Relaxed structures: Zr3Mn2Au

Films of Zr3Mn2Au with (110) faces were cut to different thicknesses. Each has the bulk's composition, and bare surfaces. Indices refer to the conventional cell of the ordered crystal (P4/mmm). The in-plane lattice was held at the bulk's, and all atoms relaxed.

The (110) surface of Zr3Mn2Au (P4/mmm), 4.5 Å film, relaxed in PBEsol:
12
Lattice="10.1112 0 0 0 4.4701 0 0 0 15.2351" pbc="T T F"
Zr 3.372 2.235 6.262
Zr 6.739 2.235 6.262
Zr 0 2.235 6.414
Au 5.056 0 6.653
Mn 1.84 0 7.258
Mn 8.272 0 7.258
Mn 1.84 2.235 7.977
Mn 8.272 2.235 7.977
Au 5.056 2.235 8.582
Zr 0 0 8.821
Zr 3.372 0 8.973
Zr 6.739 0 8.973

The (110) surface of Zr3Mn2Au (P4/mmm), 4.5 Å film, relaxed in r2SCAN:
12
Lattice="10.083 0 0 0 4.5488 0 0 0 15.2351" pbc="T T F"
Zr 3.376 2.274 6.246
Zr 6.707 2.274 6.246
Zr 0 2.274 6.401
Au 5.041 0 6.631
Mn 1.843 0 7.277
Mn 8.24 0 7.277
Mn 1.843 2.274 7.958
Mn 8.24 2.274 7.958
Au 5.041 2.274 8.604
Zr 0 0 8.834
Zr 3.376 0 8.989
Zr 6.707 0 8.989

The (110) surface of Zr3Mn2Au (P4/mmm), 6.7 Å film, spin-polarized, relaxed in PBEsol:
18
Lattice="10.1112 0 0 0 4.4701 0 0 0 17.4701" pbc="T T F"
Zr 0 2.235 6.392
Zr 3.109 2.235 6.447
Zr 7.002 2.235 6.447
Au 5.056 0 6.581
Mn 1.576 0 6.699
Mn 8.535 0 6.699
Zr 0 0 8.735
Zr 3.195 0 8.735
Zr 6.916 0 8.735
Mn 1.606 2.235 8.735
Au 5.056 2.235 8.735
Mn 8.506 2.235 8.735
Mn 1.576 0 10.772
Mn 8.535 0 10.772
Au 5.056 0 10.889
Zr 3.109 2.235 11.024
Zr 7.002 2.235 11.024
Zr 0 2.235 11.078

The (110) surface of Zr3Mn2Au (P4/mmm), 6.7 Å film, spin-polarized, relaxed in r2SCAN (doubtful):
18
Lattice="10.083 0 0 0 4.5488 0 0 0 17.4701" pbc="T T F"
Zr 0 2.274 6.229
Zr 3.231 2.274 6.268
Zr 6.852 2.274 6.268
Au 5.041 0 6.423
Mn 1.638 0 6.628
Mn 8.445 0 6.628
Zr 0 0 8.735
Zr 3.327 0 8.735
Zr 6.756 0 8.735
Mn 1.649 2.274 8.735
Au 5.041 2.274 8.735
Mn 8.434 2.274 8.735
Mn 1.638 0 10.842
Mn 8.445 0 10.842
Au 5.041 0 11.047
Zr 0 2.274 11.241
Zr 3.231 2.274 11.202
Zr 6.852 2.274 11.202

The (110) surface of Zr3Mn2Au (P4/mmm), 8.9 Å film, spin-polarized, relaxed in PBEsol:
24
Lattice="10.1112 0 0 0 4.4701 0 0 0 19.7052" pbc="T T F"
Zr 0 2.235 6.449
Zr 3.101 2.235 6.442
Zr 7.01 2.235 6.442
Au 5.056 0 6.588
Mn 1.584 0 6.712
Mn 8.527 0 6.712
Mn 1.627 2.235 8.647
Mn 8.484 2.235 8.647
Zr 3.154 0 8.741
Zr 6.957 0 8.741
Au 5.056 2.235 8.652
Zr 0 0 8.769
Zr 0 2.235 10.936
Zr 3.154 2.235 10.965
Zr 6.957 2.235 10.965
Mn 1.627 0 11.059
Au 5.056 0 11.053
Mn 8.484 0 11.059
Mn 1.584 2.235 12.993
Mn 8.527 2.235 12.993
Au 5.056 2.235 13.117
Zr 0 0 13.256
Zr 3.101 0 13.263
Zr 7.01 0 13.263

The (110) surface of Zr3Mn2Au (P4/mmm), 8.9 Å film, spin-polarized, relaxed in r2SCAN (doubtful):
24
Lattice="10.083 0 0 0 4.5488 0 0 0 19.7052" pbc="T T F"
Zr 0 2.274 5.962
Zr 3.301 2.274 6.018
Zr 6.782 2.274 6.018
Au 5.041 0 6.36
Mn 1.645 0 6.513
Mn 8.438 0 6.513
Mn 1.649 2.274 8.199
Mn 8.434 2.274 8.199
Au 5.041 2.274 8.335
Zr 3.282 0 8.71
Zr 6.801 0 8.71
Zr 0 0 8.774
Zr 0 2.274 10.931
Zr 3.282 2.274 10.995
Zr 6.801 2.274 10.995
Au 5.041 0 11.37
Mn 1.649 0 11.507
Mn 8.434 0 11.507
Mn 1.645 2.274 13.192
Mn 8.438 2.274 13.192
Au 5.041 2.274 13.345
Zr 0 0 13.743
Zr 3.301 0 13.688
Zr 6.782 0 13.688
